Relaxed structures from a DFT study of gaseous Ti(SH)2; name: bis(sulfanyl)titanium

They can include metastable forms and fragments. An ion may have rearranged or come apart. Learned potentials proposed many of the starting structures.

The neutral form of Ti(SH)2 (2 H, 2 S and 1 Ti atoms, triplet), relaxed in ωB97X-D3(BJ):
5
pbc="F F F"
Ti -0.077 -0.023 0.112
S -0.799 -1.34 -1.655
H -1.786 -1.777 -0.842
S 1.595 1.516 0.573
H 1.066 1.624 1.811

The cation of Ti(SH)2 (2 H, 2 S and 1 Ti atoms, charge +1, doublet), relaxed in ωB97X-D3(BJ):
5
pbc="F F F"
Ti -0.023 -0.126 -0.991
S 0.117 -2.187 -0.183
H 0.12 -1.716 1.082
S -0.063 1.515 0.497
H -0.151 2.514 -0.406

The anion of Ti(SH)2 (2 H, 2 S and 1 Ti atoms, charge -1, doublet), relaxed in ωB97X-D3(BJ):
5
pbc="F F F"
Ti -0.082 0.127 -0.295
S -2.338 -0.449 -0.209
H -1.742 -0.891 0.949
S 2.045 0.911 -0.838
H 2.117 0.301 0.393
